Relaxed structures from a DFT study of Si on Co's site at the basal ⟨a⟩ edge dislocation in Co (P63/mmc)

They can include metastable forms and reference structures, such as a clean host or a free molecule. Learned potentials proposed many of the starting structures, and made any amorphous part.

The defect in the dipole's cell (Co743Si, net moment 1231.9 μB), relaxed in RPBE with the first 504 atoms held:
744
Lattice="39.1538 0 0 0.0682 24.4975 2.1788 0 0 8.7151" pbc="T T T"
Co 9.427 5.296 0.511
Co 12.111 5.293 0.528
Co 4.012 5.225 0.642
Co 6.728 5.303 0.561
Co 14.832 5.261 0.603
Co 38.115 0.956 0.746
Co 1.569 1.085 0.725
Co 4.181 1.202 0.7
Co 14.694 1.227 0.691
Co 6.795 1.272 0.68
Co 9.428 1.291 0.673
Co 12.07 1.279 0.676
Co 25.227 4.828 0.71
Co 27.77 4.785 0.712
Co 30.311 4.782 0.713
Co 32.853 4.818 0.712
Co 22.678 4.904 0.705
Co 35.397 4.888 0.71
Co 20.113 5.01 0.694
Co 37.952 4.985 0.704
Co 1.378 5.101 0.686
Co 17.511 5.135 0.667
Co 35.516 0.841 0.763
Co 5.88 9.446 0.857
Co 10.704 9.447 0.927
Co 8.297 9.457 0.914
Co 13.114 9.45 0.887
Co 8.098 3.301 1.234
Co 10.758 3.294 1.22
Co 2.815 3.167 1.345
Co 16.056 3.208 1.316
Co 5.452 3.277 1.287
Co 13.414 3.287 1.257
Co 31.605 2.765 1.446
Co 34.178 2.823 1.438
Co 36.756 2.914 1.421
Co 0.197 3.033 1.391
Co 18.688 3.068 1.37
Co 26.546 6.84 1.409
Co 29.05 6.818 1.407
Co 31.555 6.834 1.409
Co 24.046 6.899 1.417
Co 34.058 6.886 1.416
Co 21.556 6.989 1.432
Co 36.555 6.968 1.428
Co 39.034 7.077 1.449
Co 31.516 10.929 1.363
Co 33.972 10.98 1.388
Co 36.426 11.074 1.426
Co 36.335 15.195 1.408
Co 19.091 7.109 1.463
Co 2.326 7.209 1.496
Co 16.668 7.256 1.538
Co 38.873 11.199 1.466
Co 2.159 11.333 1.507
Co 16.831 11.371 1.524
Co 38.774 15.333 1.453
Co 2.073 15.455 1.482
Co 4.541 15.55 1.504
Co 7.018 15.61 1.521
Co 9.498 15.634 1.53
Co 11.977 15.621 1.527
Co 14.454 15.571 1.511
Co 4.726 7.351 1.606
Co 4.603 11.448 1.552
Co 7.053 11.51 1.598
Co 9.497 11.519 1.625
Co 11.937 11.513 1.614
Co 14.385 11.471 1.573
Co 7.105 7.394 1.748
Co 14.284 7.38 1.679
Co 9.499 7.357 1.81
Co 11.901 7.366 1.789
Co 8.084 5.301 2.708
Co 10.768 5.293 2.689
Co 13.466 5.29 2.739
Co 2.685 5.163 2.847
Co 16.184 5.202 2.819
Co 5.364 5.279 2.782
Co 24.104 8.946 2.848
Co 26.58 8.887 2.831
Co 29.059 8.865 2.824
Co 31.539 8.88 2.83
Co 34.017 8.931 2.846
Co 33.962 13.03 2.791
Co 36.408 13.135 2.837
Co 36.248 17.255 2.838
Co 36.815 0.895 2.934
Co 0.264 1.021 2.915
Co 2.875 1.147 2.892
Co 5.487 1.244 2.867
Co 16.001 1.18 2.883
Co 8.109 1.286 2.854
Co 10.75 1.288 2.852
Co 13.384 1.26 2.861
Co 26.499 4.802 2.89
Co 29.041 4.779 2.891
Co 31.582 4.795 2.891
Co 34.124 4.849 2.89
Co 23.953 4.862 2.887
Co 36.673 4.933 2.886
Co 0.084 5.042 2.875
Co 21.398 4.954 2.88
Co 18.818 5.07 2.862
Co 21.639 9.041 2.872
Co 36.488 9.019 2.867
Co 38.945 9.135 2.894
Co 19.189 9.169 2.905
Co 2.234 9.27 2.934
Co 38.848 13.268 2.879
Co 2.138 13.397 2.919
Co 16.854 13.429 2.932
Co 38.682 17.392 2.898
Co 2 17.507 2.923
Co 4.494 17.596 2.936
Co 14.507 17.618 2.94
Co 6.996 17.656 2.944
Co 9.501 17.681 2.947
Co 12.005 17.668 2.946
Co 1.774 21.559 2.94
Co 4.356 21.657 2.92
Co 6.929 21.723 2.91
Co 12.077 21.736 2.91
Co 14.652 21.68 2.919
Co 9.502 21.751 2.907
Co 34.22 0.796 2.95
Co 16.754 9.315 2.956
Co 4.665 9.403 2.997
Co 14.325 9.43 3.032
Co 4.591 13.5 2.958
Co 14.402 13.522 2.971
Co 7.047 13.562 2.987
Co 9.499 13.581 2.998
Co 11.949 13.57 2.994
Co 35.703 21.3 3.024
Co 38.328 21.434 2.974
Co 9.501 9.449 3.107
Co 7.091 9.462 3.068
Co 11.908 9.45 3.091
Co 6.774 3.299 3.437
Co 9.428 3.297 3.399
Co 12.088 3.293 3.412
Co 1.503 3.099 3.549
Co 17.375 3.14 3.523
Co 4.133 3.23 3.496
Co 14.736 3.26 3.465
Co 32.892 2.789 3.622
Co 35.466 2.864 3.609
Co 38.051 2.971 3.586
Co 27.798 6.824 3.586
Co 30.302 6.821 3.586
Co 22.799 6.94 3.602
Co 25.295 6.865 3.591
Co 32.807 6.855 3.591
Co 35.308 6.923 3.6
Co 20.319 7.046 3.622
Co 37.798 7.02 3.615
Co 1.109 7.141 3.646
Co 32.744 10.949 3.552
Co 35.2 11.022 3.585
Co 37.65 11.134 3.625
Co 35.12 15.127 3.555
Co 37.553 15.265 3.612
Co 0.845 15.397 3.647
Co 3.142 19.59 3.646
Co 5.689 19.667 3.643
Co 8.231 19.712 3.642
Co 10.772 19.718 3.642
Co 13.314 19.685 3.644
Co 36.955 23.383 3.635
Co 0.411 23.512 3.613
Co 3.012 23.633 3.595
Co 5.606 23.722 3.579
Co 13.402 23.739 3.573
Co 8.2 23.768 3.565
Co 10.802 23.773 3.561
Co 17.873 7.18 3.671
Co 3.531 7.281 3.721
Co 0.939 11.266 3.665
Co 18.051 11.304 3.68
Co 3.38 11.396 3.708
Co 15.61 11.429 3.727
Co 3.305 15.506 3.672
Co 15.69 15.533 3.68
Co 5.779 15.585 3.692
Co 8.258 15.627 3.706
Co 10.738 15.632 3.709
Co 13.216 15.601 3.699
Co 37.147 19.369 3.677
Co 0.583 19.487 3.654
Co 34.343 23.275 3.661
Co 15.473 7.331 3.782
Co 5.828 11.487 3.755
Co 8.277 11.519 3.794
Co 10.717 11.517 3.803
Co 13.16 11.499 3.775
Co 5.916 7.396 3.861
Co 13.095 7.382 3.925
Co 8.299 7.373 3.97
Co 10.701 7.354 3.988
Co 6.728 5.302 4.919
Co 9.427 5.296 4.868
Co 12.111 5.294 4.886
Co 14.694 1.227 5.049
Co 6.795 1.272 5.037
Co 9.428 1.291 5.031
Co 12.07 1.279 5.034
Co 1.378 5.101 5.043
Co 17.511 5.135 5.024
Co 4.011 5.226 4.999
Co 14.831 5.261 4.96
Co 25.342 8.911 5.017
Co 27.82 8.871 5.004
Co 30.299 8.868 5.004
Co 32.779 8.901 5.016
Co 22.87 8.989 5.038
Co 35.254 8.971 5.035
Co 35.186 13.076 4.993
Co 37.628 13.2 5.037
Co 35.048 17.182 4.961
Co 35.516 0.841 5.121
Co 38.115 0.956 5.104
Co 1.569 1.085 5.083
Co 4.181 1.202 5.058
Co 25.227 4.828 5.067
Co 27.77 4.785 5.07
Co 30.311 4.782 5.07
Co 32.853 4.818 5.07
Co 22.678 4.904 5.063
Co 35.397 4.888 5.068
Co 20.113 5.01 5.052
Co 37.952 4.985 5.061
Co 20.412 9.102 5.065
Co 37.719 9.074 5.058
Co 1.014 9.201 5.09
Co 17.97 9.241 5.106
Co 3.45 9.34 5.14
Co 0.915 13.334 5.078
Co 3.363 13.453 5.117
Co 15.628 13.481 5.131
Co 37.459 17.326 5.054
Co 0.76 17.452 5.092
Co 3.245 17.555 5.109
Co 5.744 17.63 5.119
Co 13.257 17.647 5.123
Co 8.248 17.673 5.125
Co 10.753 17.679 5.126
Co 0.477 21.499 5.134
Co 3.067 21.612 5.108
Co 5.642 21.695 5.093
Co 8.215 21.742 5.087
Co 10.789 21.749 5.087
Co 13.364 21.713 5.092
Co 5.88 9.446 5.214
Co 15.539 9.382 5.171
Co 13.114 9.45 5.245
Co 5.819 13.536 5.153
Co 8.274 13.576 5.174
Co 10.724 13.579 5.176
Co 13.175 13.552 5.164
Co 37.018 21.367 5.176
Co 10.704 9.447 5.285
Co 8.297 9.457 5.272
Co 5.452 3.278 5.645
Co 8.099 3.301 5.591
Co 10.759 3.294 5.577
Co 13.414 3.287 5.615
Co 0.197 3.033 5.748
Co 18.688 3.068 5.727
Co 2.815 3.167 5.703
Co 16.056 3.208 5.674
Co 31.516 10.929 5.72
Co 33.972 10.98 5.746
Co 6.902 23.75 5.75
Co 9.5 23.775 5.739
Co 12.103 23.761 5.744
Co 31.605 2.765 5.803
Co 34.178 2.823 5.795
Co 36.756 2.914 5.778
Co 26.546 6.84 5.767
Co 29.05 6.818 5.765
Co 31.555 6.834 5.767
Co 24.046 6.899 5.774
Co 34.058 6.886 5.774
Co 21.556 6.989 5.789
Co 36.555 6.968 5.786
Co 19.091 7.109 5.82
Co 39.034 7.077 5.806
Co 36.426 11.074 5.784
Co 38.873 11.199 5.823
Co 36.335 15.195 5.766
Co 38.774 15.333 5.81
Co 2.073 15.455 5.839
Co 38.447 19.429 5.842
Co 1.865 19.542 5.828
Co 4.416 19.633 5.823
Co 6.96 19.694 5.821
Co 9.501 19.72 5.82
Co 12.043 19.706 5.822
Co 14.587 19.655 5.824
Co 35.649 23.324 5.827
Co 38.261 23.447 5.803
Co 1.712 23.575 5.783
Co 4.309 23.683 5.766
Co 14.7 23.706 5.76
Co 2.326 7.209 5.854
Co 16.668 7.256 5.895
Co 2.159 11.333 5.865
Co 4.603 11.448 5.91
Co 16.831 11.371 5.882
Co 14.385 11.471 5.93
Co 4.541 15.55 5.861
Co 7.018 15.61 5.879
Co 9.498 15.634 5.888
Co 11.977 15.621 5.884
Co 14.454 15.571 5.869
Co 35.831 19.305 5.878
Co 4.726 7.352 5.964
Co 14.284 7.38 6.036
Co 7.053 11.51 5.956
Co 9.497 11.519 5.982
Co 11.937 11.513 5.972
Co 7.105 7.393 6.106
Co 11.901 7.366 6.147
Co 9.498 7.357 6.167
Co 10.768 5.293 7.047
Co 5.364 5.28 7.14
Co 8.084 5.301 7.065
Co 13.467 5.29 7.097
Co 33.962 13.03 7.148
Co 2.875 1.147 7.249
Co 5.487 1.244 7.225
Co 16.001 1.18 7.24
Co 8.109 1.286 7.211
Co 10.75 1.288 7.21
Co 13.385 1.26 7.218
Co 26.499 4.802 7.247
Co 29.041 4.779 7.249
Co 31.582 4.795 7.249
Co 34.124 4.849 7.248
Co 23.953 4.862 7.244
Co 36.673 4.933 7.244
Co 0.084 5.042 7.233
Co 21.398 4.954 7.237
Co 18.818 5.07 7.22
Co 2.685 5.163 7.205
Co 16.184 5.202 7.176
Co 24.104 8.946 7.205
Co 26.58 8.887 7.188
Co 29.059 8.865 7.181
Co 31.539 8.88 7.188
Co 34.017 8.931 7.204
Co 21.639 9.041 7.229
Co 36.488 9.019 7.225
Co 36.408 13.135 7.194
Co 38.848 13.268 7.237
Co 36.248 17.255 7.195
Co 34.22 0.796 7.308
Co 36.815 0.895 7.292
Co 0.264 1.021 7.273
Co 38.945 9.135 7.252
Co 19.189 9.169 7.262
Co 2.234 9.27 7.291
Co 16.754 9.314 7.314
Co 2.138 13.397 7.276
Co 16.854 13.429 7.289
Co 4.591 13.5 7.315
Co 14.402 13.522 7.328
Co 7.047 13.562 7.345
Co 38.682 17.392 7.256
Co 2 17.507 7.28
Co 4.494 17.596 7.293
Co 14.507 17.618 7.297
Co 6.996 17.656 7.302
Co 9.501 17.681 7.305
Co 12.005 17.668 7.304
Co 38.328 21.434 7.332
Co 1.774 21.558 7.298
Co 4.356 21.658 7.278
Co 6.929 21.723 7.268
Co 12.077 21.736 7.267
Co 14.652 21.68 7.276
Co 9.502 21.751 7.265
Co 4.665 9.403 7.354
Co 14.325 9.43 7.389
Co 7.091 9.461 7.426
Co 11.908 9.45 7.449
Co 9.499 13.581 7.356
Co 11.949 13.57 7.351
Co 35.703 21.3 7.382
Co 9.501 9.449 7.464
Co 6.773 3.299 7.794
Co 9.428 3.296 7.756
Co 12.088 3.293 7.769
Co 14.736 3.26 7.823
Co 38.051 2.971 7.944
Co 1.503 3.099 7.906
Co 17.375 3.14 7.881
Co 4.133 3.23 7.853
Co 27.798 6.824 7.944
Co 30.302 6.821 7.944
Co 25.295 6.865 7.948
Co 32.807 6.855 7.948
Co 32.744 10.949 7.909
Co 35.2 11.022 7.943
Co 35.12 15.127 7.912
Co 5.605 23.722 7.937
Co 13.402 23.739 7.93
Co 8.2 23.768 7.922
Co 10.802 23.773 7.919
Co 32.892 2.789 7.979
Co 35.466 2.864 7.967
Co 22.799 6.94 7.959
Co 35.308 6.923 7.958
Co 20.319 7.046 7.98
Co 37.798 7.02 7.973
Co 1.109 7.141 8.003
Co 17.873 7.18 8.028
Co 37.65 11.134 7.982
Co 0.939 11.266 8.022
Co 18.051 11.304 8.037
Co 37.553 15.265 7.969
Co 0.845 15.397 8.005
Co 3.305 15.506 8.03
Co 15.69 15.532 8.037
Co 5.779 15.585 8.049
Co 37.147 19.368 8.035
Co 0.583 19.487 8.012
Co 3.142 19.59 8.003
Co 5.689 19.667 8
Co 8.231 19.712 7.999
Co 10.772 19.718 8
Co 13.314 19.685 8.001
Co 34.343 23.275 8.018
Co 36.955 23.383 7.993
Co 0.411 23.512 7.971
Co 3.012 23.633 7.953
Co 3.531 7.281 8.078
Co 15.473 7.33 8.139
Co 3.38 11.396 8.066
Co 15.61 11.429 8.085
Co 5.828 11.487 8.112
Co 13.16 11.5 8.132
Co 8.258 15.627 8.063
Co 10.738 15.632 8.067
Co 13.216 15.601 8.056
Co 5.916 7.397 8.218
Co 8.276 11.519 8.152
Co 10.717 11.517 8.16
Co 8.298 7.372 8.327
Co 10.701 7.354 8.346
Co 13.095 7.382 8.282
Co 35.186 13.076 9.35
Co 35.048 17.182 9.318
Co 25.342 8.911 9.374
Co 27.82 8.871 9.362
Co 30.299 8.868 9.361
Co 32.779 8.901 9.373
Co 22.87 8.989 9.395
Co 35.254 8.971 9.392
Co 20.412 9.102 9.423
Co 37.719 9.074 9.416
Co 1.014 9.201 9.448
Co 37.628 13.2 9.395
Co 0.915 13.334 9.435
Co 37.459 17.326 9.411
Co 0.76 17.452 9.449
Co 5.642 21.695 9.45
Co 8.215 21.742 9.444
Co 10.789 21.749 9.444
Co 13.364 21.713 9.449
Co 17.97 9.241 9.464
Co 3.45 9.34 9.498
Co 15.539 9.382 9.529
Co 3.363 13.453 9.475
Co 5.819 13.536 9.511
Co 15.628 13.481 9.489
Co 8.274 13.576 9.531
Co 10.724 13.579 9.534
Co 13.175 13.551 9.521
Co 3.245 17.555 9.466
Co 5.744 17.63 9.477
Co 13.257 17.647 9.48
Co 8.248 17.673 9.482
Co 10.753 17.679 9.484
Co 37.018 21.367 9.533
Co 0.477 21.499 9.492
Co 3.066 21.612 9.465
Co 1.712 23.575 10.14
Co 4.309 23.683 10.124
Co 6.902 23.75 10.108
Co 14.7 23.706 10.117
Co 9.5 23.776 10.097
Co 12.103 23.761 10.102
Co 35.831 19.305 10.236
Co 38.447 19.429 10.2
Co 1.865 19.542 10.185
Co 4.416 19.632 10.18
Co 6.96 19.694 10.178
Co 9.501 19.72 10.178
Co 12.043 19.706 10.179
Co 14.587 19.655 10.181
Co 35.649 23.324 10.184
Co 38.261 23.447 10.16
Co 19.924 0.987 0.741
Co 17.309 1.12 0.717
Co 27.723 0.731 0.792
Co 30.326 0.726 0.792
Co 25.126 0.776 0.777
Co 32.923 0.761 0.779
Co 22.531 0.862 0.761
Co 24.249 15.108 1.345
Co 29.031 2.747 1.447
Co 23.88 2.838 1.432
Co 26.456 2.773 1.443
Co 21.295 2.938 1.409
Co 26.615 10.938 1.365
Co 29.065 10.919 1.356
Co 24.162 10.997 1.392
Co 21.712 11.101 1.434
Co 21.809 15.21 1.413
Co 19.269 11.232 1.478
Co 19.375 15.362 1.458
Co 16.922 15.484 1.489
Co 29.089 17.14 2.547
Co 26.705 17.077 2.6
Co 31.482 17.117 2.58
Co 26.628 12.997 2.749
Co 29.071 12.977 2.73
Co 31.512 12.982 2.747
Co 33.858 17.119 2.709
Co 24.316 17.211 2.699
Co 24.179 13.049 2.792
Co 21.739 13.164 2.845
Co 21.904 17.275 2.84
Co 23.828 0.813 2.949
Co 21.229 0.921 2.93
Co 18.618 1.054 2.909
Co 19.299 13.3 2.886
Co 19.472 17.421 2.901
Co 17 17.534 2.926
Co 17.234 21.588 2.938
Co 26.423 0.748 2.964
Co 29.025 0.723 2.973
Co 31.626 0.738 2.966
Co 22.453 21.331 3.018
Co 19.833 21.465 2.971
Co 25.104 21.233 3.06
Co 27.754 21.202 3.126
Co 30.412 21.199 3.128
Co 33.064 21.208 3.083
Co 27.872 15.047 3.436
Co 30.279 15.044 3.433
Co 27.84 10.925 3.538
Co 30.29 10.919 3.536
Co 32.691 15.042 3.481
Co 25.453 15.058 3.481
Co 25.169 2.8 3.618
Co 27.744 2.755 3.625
Co 30.318 2.751 3.626
Co 22.59 2.884 3.601
Co 19.995 3 3.57
Co 22.937 11.043 3.59
Co 25.388 10.962 3.555
Co 20.49 11.164 3.633
Co 23.043 15.176 3.551
Co 20.599 15.292 3.616
Co 15.861 19.616 3.647
Co 21.216 23.411 3.63
Co 18.601 23.545 3.607
Co 15.998 23.662 3.589
Co 18.153 15.427 3.653
Co 34.491 19.244 3.732
Co 23.651 19.282 3.731
Co 21.01 19.395 3.679
Co 18.421 19.517 3.654
Co 26.445 23.225 3.679
Co 29.084 23.207 3.681
Co 31.724 23.218 3.677
Co 23.835 23.288 3.662
Co 26.392 19.181 3.805
Co 31.767 19.196 3.81
Co 29.076 19.201 3.85
Co 27.885 17.134 4.742
Co 30.284 17.135 4.731
Co 25.494 17.096 4.828
Co 32.669 17.101 4.815
Co 25.406 13.013 4.947
Co 27.85 12.981 4.915
Co 30.29 12.978 4.913
Co 32.736 12.999 4.946
Co 22.957 13.104 4.993
Co 20.517 13.229 5.044
Co 23.115 17.211 4.963
Co 27.724 0.729 5.149
Co 30.327 0.726 5.149
Co 25.126 0.774 5.138
Co 32.923 0.762 5.137
Co 22.53 0.862 5.119
Co 19.925 0.985 5.099
Co 17.309 1.12 5.075
Co 18.077 13.368 5.088
Co 20.699 17.354 5.055
Co 18.241 17.481 5.094
Co 15.755 17.58 5.113
Co 18.532 21.529 5.131
Co 15.942 21.638 5.106
Co 34.383 21.242 5.232
Co 23.784 21.269 5.228
Co 21.147 21.392 5.172
Co 26.414 21.204 5.275
Co 29.079 21.202 5.312
Co 31.74 21.197 5.288
Co 26.667 15.047 5.639
Co 29.076 15.05 5.606
Co 31.483 15.039 5.631
Co 26.615 10.94 5.724
Co 29.065 10.917 5.714
Co 24.246 15.086 5.701
Co 33.905 15.071 5.695
Co 29.031 2.748 5.805
Co 23.88 2.838 5.789
Co 26.457 2.772 5.801
Co 21.295 2.938 5.766
Co 24.161 10.999 5.75
Co 21.713 11.1 5.789
Co 19.27 11.233 5.835
Co 21.818 15.223 5.765
Co 19.378 15.363 5.815
Co 16.924 15.484 5.846
Co 19.712 19.458 5.842
Co 17.139 19.569 5.829
Co 33.035 23.239 5.849
Co 22.523 23.347 5.823
Co 19.907 23.477 5.796
Co 17.298 23.607 5.776
Co 22.342 19.332 5.88
Co 27.762 23.213 5.858
Co 30.407 23.208 5.858
Co 25.14 23.256 5.854
Co 25.019 19.211 5.951
Co 27.702 19.207 6.005
Co 30.416 19.201 6.016
Co 33.127 19.203 5.953
Co 26.676 17.131 6.948
Co 29.077 17.145 6.901
Co 31.477 17.116 6.94
Co 26.625 12.998 7.11
Co 29.069 12.978 7.088
Co 31.512 12.982 7.104
Co 24.296 17.122 7.073
Co 33.857 17.119 7.067
Co 24.184 13.051 7.152
Co 21.736 13.157 7.196
Co 19.298 13.3 7.244
Co 21.904 17.282 7.192
Co 26.424 0.749 7.322
Co 29.025 0.724 7.331
Co 31.626 0.739 7.323
Co 23.828 0.815 7.306
Co 21.228 0.92 7.288
Co 18.617 1.054 7.266
Co 19.471 17.42 7.256
Co 17 17.534 7.284
Co 19.834 21.463 7.327
Co 17.234 21.587 7.296
Co 25.102 21.222 7.431
Co 33.063 21.207 7.441
Co 22.461 21.318 7.376
Co 27.762 21.209 7.474
Co 30.415 21.2 7.484
Co 27.874 15.048 7.789
Co 30.279 15.046 7.79
Co 32.691 15.042 7.838
Co 19.995 3 7.927
Co 27.84 10.924 7.894
Co 30.29 10.919 7.894
Co 22.936 11.045 7.948
Co 25.388 10.962 7.913
Co 23.027 15.137 7.912
Co 25.459 15.088 7.857
Co 15.998 23.662 7.947
Co 25.169 2.802 7.975
Co 27.744 2.755 7.982
Co 30.319 2.751 7.984
Co 22.589 2.883 7.958
Co 20.49 11.163 7.991
Co 20.597 15.293 7.972
Co 18.152 15.427 8.011
Co 21.006 19.394 8.03
Co 18.422 19.516 8.014
Co 15.861 19.616 8.004
Co 26.452 23.222 8.037
Co 29.088 23.209 8.039
Co 31.725 23.218 8.035
Co 23.826 23.289 8.016
Co 21.214 23.407 7.987
Co 18.601 23.544 7.965
Co 23.661 19.24 8.09
Co 34.491 19.244 8.089
Co 26.402 19.223 8.166
Co 29.076 19.205 8.194
Co 31.765 19.196 8.17
Co 27.877 17.126 9.089
Co 30.278 17.135 9.088
Co 32.668 17.101 9.172
Co 25.474 17.189 9.201
Co 25.401 13.014 9.307
Co 27.849 12.984 9.272
Co 30.29 12.979 9.27
Co 32.736 12.999 9.303
Co 23.09 17.162 9.313
Co 22.958 13.101 9.356
Co 20.516 13.226 9.399
Co 18.076 13.367 9.445
Co 20.687 17.35 9.411
Co 18.239 17.481 9.453
Co 15.754 17.58 9.47
Co 21.145 21.391 9.528
Co 18.532 21.528 9.489
Co 15.941 21.638 9.463
Co 26.436 21.221 9.641
Co 31.737 21.195 9.647
Co 34.384 21.242 9.589
Co 23.77 21.277 9.576
Co 29.082 21.204 9.665
Co 26.661 15.048 9.984
Co 29.074 15.049 9.963
Co 31.482 15.039 9.988
Co 33.904 15.071 10.053
Co 17.298 23.607 10.134
Co 22.306 19.308 10.23
Co 19.719 19.457 10.2
Co 17.138 19.57 10.187
Co 27.766 23.21 10.216
Co 30.408 23.209 10.217
Co 33.036 23.239 10.207
Co 22.523 23.342 10.178
Co 25.135 23.254 10.205
Co 19.907 23.476 10.154
Co 33.13 19.204 10.309
Si 25.009 19.275 10.295
Co 27.772 19.186 10.38
Co 30.402 19.199 10.374
